Relaxed structures: Al0.1875Ga0.8125N/In0.0625Al0.25Ga0.6875N on Al0.1875Ga0.8125N(10−10)

Each layer is strained to the substrate's lattice, and an alloy is one quasirandom cell.

Bulk In0.0625Al0.25Ga0.6875N, strained in its (10-10) plane (4 Al, 11 Ga, 1 In and 16 N atoms), relaxed in r2SCAN+rVV10:
32
Lattice="10.284 0 0 0 6.334 0 0 -3.167 5.531" pbc="T T T"
N 0.833 1.55 0.935
Ga 3.849 1.573 0.927
N 5.814 1.581 0.881
In 9.006 1.583 0.905
N 0.608 4.788 0.942
Ga 3.855 4.753 0.915
N 5.79 4.753 0.866
Al 8.979 4.754 0.929
Ga 6.399 3.183 1.85
N 8.325 -0.124 1.879
Al 1.304 -0.018 1.85
N 3.195 -0.015 1.858
Ga 6.4 -0.016 1.853
Ga 1.305 3.188 1.853
N 3.25 3.173 1.858
N 8.33 3.293 1.876
N 0.658 -0.002 3.642
Ga 3.862 0.008 3.687
N 5.812 0.014 3.725
Ga 8.975 -0.005 3.681
N 0.632 3.172 3.686
Ga 3.874 3.154 3.694
N 5.822 3.153 3.727
Ga 8.959 3.175 3.685
N 8.244 -1.578 4.498
Ga 1.321 -1.581 4.592
N 3.258 -1.586 4.604
Al 6.378 -1.582 4.59
Ga 1.256 1.584 4.618
N 3.202 1.582 4.616
Al 6.427 1.582 4.613
N 8.337 1.581 4.659

A superlattice of the two layers (14 Al, 48 Ga, 2 In and 64 N atoms), relaxed in r2SCAN:
128
Lattice="10.284 0 0 0 6.334 0 0 0 22.0269" pbc="T T T"
N 5.793 4.749 0.845
Ga 3.836 1.589 0.919
N 5.786 1.584 0.853
Ga 9.003 1.587 0.922
N 0.681 4.745 0.945
Ga 3.838 4.745 0.914
Ga 9 4.747 0.896
N 0.684 1.589 0.952
Ga 6.418 0 1.787
Al 1.283 3.168 1.823
Ga 6.406 3.167 1.799
N 8.353 3.171 1.821
Al 1.271 6.333 1.813
N 3.163 6.332 1.813
N 8.365 6.33 1.815
N 3.182 3.168 1.866
N 0.67 0.001 3.607
Ga 3.839 0.001 3.638
N 5.786 0.001 3.621
Ga 8.999 0 3.639
N 0.663 3.167 3.607
Al 3.834 3.167 3.642
N 5.728 3.166 3.625
Ga 9.001 3.167 3.639
N 3.237 1.618 4.543
Ga 6.408 1.59 4.548
N 3.237 4.716 4.538
Ga 6.406 4.745 4.543
N 8.361 4.749 4.545
Ga 1.286 1.586 4.56
N 8.363 1.585 4.559
Ga 1.288 4.748 4.555
N 0.688 1.582 6.429
Ga 3.828 1.583 6.399
N 5.778 1.584 6.388
Ga 9.007 1.582 6.39
N 0.693 4.753 6.423
Ga 3.825 4.751 6.393
N 5.772 4.75 6.378
Ga 9.015 4.752 6.362
Al 1.271 3.169 7.302
N 3.158 3.169 7.307
Ga 6.42 3.173 7.298
N 8.367 3.184 7.276
Al 1.283 6.333 7.3
N 3.179 6.332 7.345
Ga 6.41 6.328 7.303
N 8.356 6.317 7.275
N 0.664 0.001 9.084
N 0.671 3.168 9.1
Ga 3.84 3.18 9.129
N 5.782 3.186 9.132
Ga 8.996 3.19 9.103
Al 3.836 6.323 9.123
N 5.725 6.314 9.129
Ga 8.998 6.312 9.097
N 8.3 1.581 9.881
N 3.275 1.547 10.023
Ga 1.331 1.577 10.024
Ga 6.371 1.576 10.03
N 3.223 4.79 10.042
Ga 1.271 4.76 10.06
Ga 6.424 4.758 10.071
N 8.39 4.754 10.113
N 0.835 1.545 11.899
Ga 3.843 1.57 11.892
N 5.809 1.58 11.908
In 9.006 1.581 11.853
N 0.621 4.791 11.917
Ga 3.845 4.759 11.887
N 5.775 4.753 11.905
Al 8.996 4.756 11.916
Ga 1.304 3.183 12.823
N 3.248 3.172 12.823
N 8.34 3.288 12.849
Al 1.305 6.319 12.828
N 3.193 6.323 12.837
Ga 6.406 3.183 12.85
N 8.334 6.215 12.855
Ga 6.407 6.318 12.857
N 0.66 6.332 14.618
Ga 3.865 0.008 14.662
N 5.816 0.013 14.721
N 0.637 3.171 14.658
Ga 3.875 3.157 14.664
N 5.826 3.154 14.72
Ga 8.964 3.172 14.666
Ga 8.979 6.329 14.664
N 8.253 4.754 15.488
Ga 1.26 1.583 15.592
N 3.206 1.584 15.586
Al 6.429 1.582 15.598
N 8.34 1.581 15.641
N 3.259 4.748 15.578
Ga 1.32 4.752 15.567
Al 6.385 4.752 15.579
N 0.614 1.62 17.447
Ga 3.856 1.587 17.415
N 5.791 1.585 17.375
Al 8.986 1.587 17.439
N 0.832 4.717 17.442
Ga 3.852 4.742 17.432
N 5.822 4.749 17.396
In 9.002 4.749 17.44
Ga 1.309 0.021 18.362
N 3.255 0.009 18.36
Ga 6.403 0.022 18.358
N 8.336 0.141 18.406
N 8.33 3.026 18.406
Al 1.307 3.148 18.352
Ga 6.404 3.146 18.358
N 3.199 3.152 18.356
N 0.658 3.165 20.138
N 0.637 0.002 20.194
Ga 3.875 0.002 20.199
N 5.831 0.002 20.229
Ga 8.967 0.025 20.219
Ga 8.981 3.141 20.211
Ga 3.863 3.163 20.185
N 5.82 3.164 20.224
Ga 1.278 1.59 21.114
N 3.22 1.585 21.106
Al 6.413 1.587 21.103
Ga 1.276 4.744 21.105
N 3.221 4.747 21.099
Al 6.415 4.747 21.09
N 8.316 4.746 21.097
N 8.308 1.588 21.152
